Relaxed structures from a DFT study of these cases:
- atomic N on the Al-terminated θ-CuAl2(001) surface; 1.4 N atoms/nm²
- subsurface interstitial N under the Al-terminated θ-CuAl2(001) surface; 1.4 N atoms/nm²
- inward diffusion of N at the Al-terminated θ-CuAl2(001) surface; 1.4 N atoms/nm²
- outward diffusion of N at the Al-terminated θ-CuAl2(001) surface; 1.4 N atoms/nm²
- the transition state for diffusion of N into the Al-terminated θ-CuAl2(001) surface; 1.4 N atoms/nm²

They can include metastable forms, forms that only their symmetry keeps from distorting, and reference structures, such as a clean host or a free molecule. Many lattices were held, and may come from another functional. Learned potentials proposed many of the starting structures, and made any amorphous part.

A slab (48 Al, 20 Cu and 1 N atoms), relaxed in rev-vdW-DF2 with the first 24 atoms held:
69
Lattice="8.5418 0 0 0 8.5418 0 0 0 25.7" pbc="T T F"
Al 2.135 0.783 5.5
Al 5.054 2.135 5.5
Al 7.758 2.135 5.5
Al 2.135 3.488 5.5
Al 6.406 5.054 5.5
Al 0.783 6.406 5.5
Al 3.488 6.406 5.5
Al 6.406 7.758 5.5
Cu 0 0 6.717
Cu 4.271 0 6.717
Cu 0 4.271 6.717
Cu 4.271 4.271 6.717
Al 6.406 0.783 7.934
Al 0.783 2.135 7.934
Al 3.488 2.135 7.934
Al 6.406 3.488 7.934
Al 2.135 5.054 7.934
Al 5.054 6.406 7.934
Al 7.758 6.406 7.934
Al 2.135 7.758 7.934
Cu 0 0 9.15
Cu 4.271 0 9.15
Cu 0 4.271 9.15
Cu 4.271 4.271 9.15
Al 0.786 6.406 10.339
Al 2.139 0.775 10.36
Al 5.053 2.135 10.362
Al 7.778 2.135 10.373
Al 2.139 3.494 10.358
Al 6.409 5.047 10.369
Al 3.522 6.407 10.366
Al 6.409 7.765 10.369
Cu 4.293 0.008 11.569
Cu 0.004 4.287 11.566
Cu 4.292 4.262 11.567
Cu 0.004 8.525 11.566
Al 0.772 2.135 12.727
Al 3.46 2.135 12.741
Al 2.15 5.055 12.719
Al 2.151 7.76 12.72
Al 6.434 0.787 12.769
Al 6.434 3.485 12.77
Al 5.062 6.407 12.754
Al 7.767 6.406 12.769
Cu 4.297 0.033 13.994
Cu 4.295 4.239 13.988
Cu 0.001 4.299 14.006
Cu 0 8.514 14.006
Al 2.158 0.553 15.137
Al 2.157 3.72 15.14
Al 5.257 2.135 15.179
Al 6.421 5.056 15.16
Al 0.865 6.409 15.183
Al 3.595 6.405 15.161
Al 6.42 7.764 15.163
Al 8.194 2.137 15.269
N 1.656 2.135 16.013
Cu 4.365 0.078 16.497
Cu 4.366 4.191 16.486
Cu 0.054 4.477 16.599
Cu 0.056 8.347 16.599
Al 3.228 2.134 17.339
Al 6.556 0.85 17.463
Al 6.55 3.438 17.464
Al 7.4 6.413 17.502
Al 2.292 5.045 17.585
Al 4.802 6.402 17.635
Al 2.289 7.73 17.567
Al 0.674 2.156 17.788

A slab (48 Al, 20 Cu and 1 N atoms), relaxed in rev-vdW-DF2 with the first 24 atoms held:
69
Lattice="8.5418 0 0 0 8.5418 0 0 0 25.7" pbc="T T F"
Al 2.135 0.783 5.5
Al 5.054 2.135 5.5
Al 7.758 2.135 5.5
Al 2.135 3.488 5.5
Al 6.406 5.054 5.5
Al 0.783 6.406 5.5
Al 3.488 6.406 5.5
Al 6.406 7.758 5.5
Cu 0 0 6.717
Cu 4.271 0 6.717
Cu 0 4.271 6.717
Cu 4.271 4.271 6.717
Al 6.406 0.783 7.934
Al 0.783 2.135 7.934
Al 3.488 2.135 7.934
Al 6.406 3.488 7.934
Al 2.135 5.054 7.934
Al 5.054 6.406 7.934
Al 7.758 6.406 7.934
Al 2.135 7.758 7.934
Cu 0 0 9.15
Cu 4.271 0 9.15
Cu 0 4.271 9.15
Cu 4.271 4.271 9.15
Al 5.051 2.135 10.348
Al 2.141 0.776 10.367
Al 7.786 2.135 10.359
Al 2.141 3.496 10.366
Al 6.409 5.052 10.358
Al 0.783 6.407 10.36
Al 3.511 6.407 10.377
Al 6.409 7.761 10.361
Cu 4.274 0.011 11.57
Cu 0.017 4.275 11.562
Cu 4.275 4.261 11.567
Cu 0.019 8.539 11.566
Al 6.417 0.778 12.73
Al 6.417 3.486 12.723
Al 7.752 6.408 12.742
Al 0.79 2.135 12.759
Al 3.503 2.135 12.777
Al 2.151 5.048 12.769
Al 5.061 6.408 12.755
Al 2.152 7.771 12.775
Cu 4.273 0.009 14.01
Cu 0.011 4.282 13.983
Cu 4.276 4.262 14.001
Cu 0.014 8.532 13.994
Al 6.417 4.853 15.132
Al 3.524 6.404 15.142
Al 6.418 7.984 15.145
Al 2.144 0.784 15.175
Al 5.086 2.134 15.21
Al 7.804 2.136 15.168
Al 2.143 3.478 15.156
Al 0.844 6.406 15.161
N 6.292 6.416 16.08
Cu 4.285 4.178 16.528
Cu 0.071 4.278 16.477
Cu 0.078 8.534 16.506
Cu 4.286 0.091 16.554
Al 7.682 6.401 17.442
Al 3.285 2.14 17.483
Al 2.199 5.08 17.475
Al 5.029 6.394 17.544
Al 2.209 7.673 17.468
Al 6.499 0.845 17.561
Al 0.668 2.145 17.577
Al 6.497 3.496 17.576

A slab (48 Al, 20 Cu and 1 N atoms), relaxed in rev-vdW-DF2 with the first 24 atoms held:
69
Lattice="8.5418 0 0 0 8.5418 0 0 0 25.7" pbc="T T F"
Al 2.135 0.783 5.5
Al 5.054 2.135 5.5
Al 7.758 2.135 5.5
Al 2.135 3.488 5.5
Al 6.406 5.054 5.5
Al 0.783 6.406 5.5
Al 3.488 6.406 5.5
Al 6.406 7.758 5.5
Cu 0 0 6.717
Cu 4.271 0 6.717
Cu 0 4.271 6.717
Cu 4.271 4.271 6.717
Al 6.406 0.783 7.934
Al 0.783 2.135 7.934
Al 3.488 2.135 7.934
Al 6.406 3.488 7.934
Al 2.135 5.054 7.934
Al 5.054 6.406 7.934
Al 7.758 6.406 7.934
Al 2.135 7.758 7.934
Cu 0 0 9.15
Cu 4.271 0 9.15
Cu 0 4.271 9.15
Cu 4.271 4.271 9.15
Al 2.135 0.786 10.348
Al 5.042 2.137 10.359
Al 7.772 2.137 10.359
Al 2.136 3.509 10.363
Al 6.407 5.053 10.36
Al 0.778 6.413 10.37
Al 3.495 6.413 10.369
Al 6.407 7.774 10.382
Cu 0.019 0.008 11.571
Cu 4.252 0.009 11.571
Cu 4.278 4.289 11.56
Cu 8.536 4.29 11.562
Al 6.407 0.757 12.734
Al 0.774 2.151 12.747
Al 3.495 2.152 12.746
Al 6.408 3.447 12.724
Al 2.137 5.072 12.731
Al 5.058 6.448 12.767
Al 7.756 6.449 12.769
Al 2.136 7.791 12.778
Cu 0.042 0.02 14.026
Cu 4.232 0.021 14.025
Cu 4.304 4.306 13.969
Cu 8.512 4.308 13.972
Al 2.138 3.604 15.147
Al 6.408 5.222 15.123
Al 3.488 6.449 15.148
Al 2.135 0.888 15.218
Al 4.866 2.199 15.188
Al 7.957 2.2 15.192
Al 0.781 6.451 15.153
Al 6.409 8.13 15.3
N 6.411 1.448 15.925
Cu 4.321 4.389 16.444
Cu 8.494 4.389 16.45
Cu 0.203 0.088 16.681
Cu 4.075 0.089 16.665
Al 5.097 6.557 17.445
Al 7.715 6.557 17.448
Al 2.142 7.399 17.522
Al 0.807 2.329 17.583
Al 3.493 2.329 17.59
Al 2.139 4.801 17.639
Al 6.404 4.017 17.743
Al 6.422 1.234 17.81

A slab (48 Al, 20 Cu and 1 N atoms), relaxed in rev-vdW-DF2 with the first 24 atoms held:
69
Lattice="8.5418 0 0 0 8.5418 0 0 0 25.7" pbc="T T F"
Al 2.135 0.783 5.5
Al 5.054 2.135 5.5
Al 7.758 2.135 5.5
Al 2.135 3.488 5.5
Al 6.406 5.054 5.5
Al 0.783 6.406 5.5
Al 3.488 6.406 5.5
Al 6.406 7.758 5.5
Cu 0 0 6.717
Cu 4.271 0 6.717
Cu 0 4.271 6.717
Cu 4.271 4.271 6.717
Al 6.406 0.783 7.934
Al 0.783 2.135 7.934
Al 3.488 2.135 7.934
Al 6.406 3.488 7.934
Al 2.135 5.054 7.934
Al 5.054 6.406 7.934
Al 7.758 6.406 7.934
Al 2.135 7.758 7.934
Cu 0 0 9.15
Cu 4.271 0 9.15
Cu 0 4.271 9.15
Cu 4.271 4.271 9.15
Al 2.136 0.786 10.341
Al 5.046 2.134 10.342
Al 7.767 2.134 10.341
Al 2.136 3.483 10.338
Al 6.406 5.042 10.38
Al 0.773 6.408 10.368
Al 3.497 6.408 10.369
Al 6.406 7.774 10.385
Cu 0.016 0.015 11.573
Cu 4.255 0.015 11.574
Cu 0.015 4.257 11.567
Cu 4.256 4.257 11.568
Al 2.136 5.093 12.73
Al 5.054 6.411 12.728
Al 7.758 6.41 12.726
Al 2.136 7.727 12.742
Al 6.407 0.772 12.78
Al 0.611 2.134 12.783
Al 3.663 2.134 12.785
Al 6.406 3.495 12.769
N 2.137 2.133 13.866
Cu 4.328 4.337 13.994
Cu 8.485 4.336 13.991
Cu 4.329 8.481 14.013
Cu 8.485 8.481 14.01
Al 2.136 3.563 15.13
Al 2.136 0.716 15.15
Al 5.085 2.138 15.212
Al 7.728 2.137 15.207
Al 6.407 5.064 15.208
Al 0.798 6.404 15.183
Al 3.475 6.405 15.185
Al 6.407 7.761 15.234
Cu 0.025 0.02 16.495
Cu 4.247 0.021 16.499
Cu 0.02 4.252 16.462
Cu 4.252 4.251 16.468
Al 6.408 0.857 17.474
Al 0.816 2.145 17.499
Al 3.44 2.144 17.499
Al 6.409 3.473 17.477
Al 2.136 5.015 17.527
Al 5.095 6.398 17.45
Al 7.725 6.399 17.451
Al 2.136 7.67 17.487

A slab (48 Al, 20 Cu and 1 N atoms), relaxed in rev-vdW-DF2 with the first 24 atoms held:
69
Lattice="8.5418 0 0 0 8.5418 0 0 0 25.7" pbc="T T F"
Al 2.135 0.783 5.5
Al 5.054 2.135 5.5
Al 7.758 2.135 5.5
Al 2.135 3.488 5.5
Al 6.406 5.054 5.5
Al 0.783 6.406 5.5
Al 3.488 6.406 5.5
Al 6.406 7.758 5.5
Cu 0 0 6.717
Cu 4.271 0 6.717
Cu 0 4.271 6.717
Cu 4.271 4.271 6.717
Al 6.406 0.783 7.934
Al 0.783 2.135 7.934
Al 3.488 2.135 7.934
Al 6.406 3.488 7.934
Al 2.135 5.054 7.934
Al 5.054 6.406 7.934
Al 7.758 6.406 7.934
Al 2.135 7.758 7.934
Cu 0 0 9.15
Cu 4.271 0 9.15
Cu 0 4.271 9.15
Cu 4.271 4.271 9.15
Al 0.776 6.406 10.288
Al 2.15 0.765 10.354
Al 5.036 2.135 10.399
Al 7.763 2.136 10.356
Al 2.15 3.505 10.354
Al 6.421 5.044 10.374
Al 3.473 6.406 10.35
Al 6.421 7.769 10.375
Cu 0.009 0.036 11.563
Cu 0.009 4.236 11.563
Cu 4.294 4.314 11.598
Cu 4.294 8.499 11.598
Al 0.899 2.136 12.726
Al 6.42 0.768 12.763
Al 3.619 2.136 12.842
Al 6.42 3.505 12.763
Al 2.173 4.849 12.813
Al 5.175 6.406 12.817
Al 8.074 6.407 12.812
Al 2.173 7.963 12.813
N 1.396 6.406 13.546
Cu 8.527 0.193 14.028
Cu 8.528 4.078 14.029
Cu 4.343 4.301 14.073
Cu 4.343 8.512 14.072
Al 6.511 5.054 15.223
Al 6.512 7.758 15.222
Al 2.231 0.801 15.262
Al 5.105 2.136 15.291
Al 7.797 2.136 15.308
Al 2.232 3.47 15.264
Al 0.997 6.406 15.389
Al 3.752 6.406 15.351
Cu 0.127 4.302 16.499
Cu 0.125 8.509 16.498
Cu 4.409 0.026 16.617
Cu 4.407 4.244 16.62
Al 6.563 0.817 17.542
Al 3.442 2.134 17.539
Al 6.565 3.461 17.545
Al 2.271 5.098 17.534
Al 7.82 6.405 17.504
Al 2.272 7.719 17.534
Al 0.816 2.134 17.561
Al 5.218 6.406 17.616

A slab (48 Al, 20 Cu and 1 N atoms), relaxed in rev-vdW-DF2 with the first 24 atoms held:
69
Lattice="8.5418 0 0 0 8.5418 0 0 0 25.7" pbc="T T F"
Al 2.135 0.783 5.5
Al 5.054 2.135 5.5
Al 7.758 2.135 5.5
Al 2.135 3.488 5.5
Al 6.406 5.054 5.5
Al 0.783 6.406 5.5
Al 3.488 6.406 5.5
Al 6.406 7.758 5.5
Cu 0 0 6.717
Cu 4.271 0 6.717
Cu 0 4.271 6.717
Cu 4.271 4.271 6.717
Al 6.406 0.783 7.934
Al 0.783 2.135 7.934
Al 3.488 2.135 7.934
Al 6.406 3.488 7.934
Al 2.135 5.054 7.934
Al 5.054 6.406 7.934
Al 7.758 6.406 7.934
Al 2.135 7.758 7.934
Cu 0 0 9.15
Cu 4.271 0 9.15
Cu 0 4.271 9.15
Cu 4.271 4.271 9.15
Al 2.143 0.819 10.33
Al 2.141 3.481 10.345
Al 5.033 2.136 10.361
Al 7.771 2.137 10.354
Al 6.405 5.082 10.369
Al 0.782 6.408 10.355
Al 3.508 6.408 10.369
Al 6.406 7.785 10.366
Cu 0.029 0.023 11.582
Cu 4.252 0.021 11.592
Cu 4.306 4.27 11.57
Cu 8.518 4.27 11.559
Al 6.405 0.916 12.624
Al 2.143 7.704 12.571
Al 2.15 4.879 12.693
Al 7.737 6.462 12.746
Al 0.799 2.168 12.794
Al 3.517 2.168 12.821
Al 6.408 3.614 12.803
Al 5.089 6.461 12.768
Cu 4.504 0.182 14.044
Cu 8.33 0.193 14.001
Cu 0.052 4.382 13.993
Cu 4.246 4.388 14.039
N 2.166 7.394 14.43
Al 2.153 0.687 15.226
Al 7.741 2.307 15.215
Al 2.153 3.524 15.212
Al 6.423 5.138 15.182
Al 0.601 6.578 15.171
Al 3.686 6.568 15.242
Al 5.015 2.299 15.275
Al 6.427 7.824 15.306
Cu 8.502 0.158 16.545
Cu 0.067 4.424 16.479
Cu 4.201 4.455 16.579
Cu 4.304 0.08 16.665
Al 6.406 1.1 17.494
Al 0.791 2.274 17.488
Al 3.424 2.253 17.537
Al 6.425 3.717 17.534
Al 5.369 6.494 17.546
Al 2.105 5.205 17.665
Al 8.081 6.535 17.737
Al 2.083 8.019 17.727
